Relaxed surfaces of TaGe2 (Pnma)

Miller indices refer to the conventional cell with roughly a = 6.5 Å, b = 3.5 Å, c = 8.7 Å. A slab's termination, or an adsorbate's site, needn't be the most stable one. Unless it was free, the lattice is the bulk crystal's, which may come from another functional.

A (001) slab (16 Ge and 8 Ta atoms), relaxed in r2SCAN:
24
Lattice="3.4849 0 0 0 6.4873 0 0 0 32.0053" pbc="T T F"
Ge 2.463 3.671 7.953
Ge 2.463 6.166 8.331
Ta 0.721 1.7 8.69
Ta 0.721 4.821 9.92
Ge 2.463 2.749 10.526
Ge 0.721 0.792 11.155
Ge 2.463 5.587 11.895
Ge 0.721 3.714 12.768
Ta 2.463 1.624 13.078
Ta 2.463 4.883 14.456
Ge 0.721 0.488 14.855
Ge 2.463 2.387 15.615
Ge 0.721 4.084 16.38
Ge 2.463 5.983 17.14
Ta 0.721 1.588 17.54
Ta 0.721 4.847 18.917
Ge 2.463 2.757 19.227
Ge 0.721 0.884 20.101
Ge 2.463 5.679 20.84
Ge 0.721 3.722 21.47
Ta 2.463 1.65 22.075
Ta 2.463 4.771 23.305
Ge 0.721 0.305 23.664
Ge 0.721 2.8 24.042

A (102) slab (24 Ge and 12 Ta atoms), relaxed in r2SCAN with the first 14 atoms held:
36
Lattice="3.4849 0 0 0 15.7544 0 0 0 25.6168" pbc="T T F"
Ge 2.614 1.623 10.807
Ge 0.871 3.446 11.13
Ge 2.614 5.449 11.552
Ge 2.614 9.325 11.644
Ge 2.614 12.607 12.014
Ta 0.871 7.382 12.447
Ta 2.614 15.317 12.487
Ta 0.871 10.849 13.13
Ta 2.614 3.03 13.17
Ge 0.871 13.559 13.602
Ge 0.871 1.087 13.973
Ge 0.871 4.963 14.065
Ge 2.614 6.966 14.487
Ge 0.871 8.789 14.81
Ge 0.871 11.876 7.97
Ge 2.614 7.399 8.143
Ge 2.614 15.707 8.264
Ge 2.614 3.889 8.353
Ta 0.871 2.036 8.771
Ta 2.614 10.011 8.872
Ta 0.871 5.512 9.423
Ta 2.614 13.291 9.45
Ge 0.871 8.178 9.852
Ge 0.871 15.203 10.321
Ge 0.871 11.369 10.474
Ge 2.614 14.797 15.143
Ge 2.614 10.964 15.296
Ge 2.614 2.234 15.765
Ta 2.614 4.9 16.194
Ta 0.871 12.875 16.167
Ta 0.871 0.401 16.745
Ta 2.614 8.375 16.846
Ge 0.871 6.523 17.263
Ge 0.871 10.459 17.353
Ge 0.871 3.013 17.474
Ge 2.614 14.29 17.647
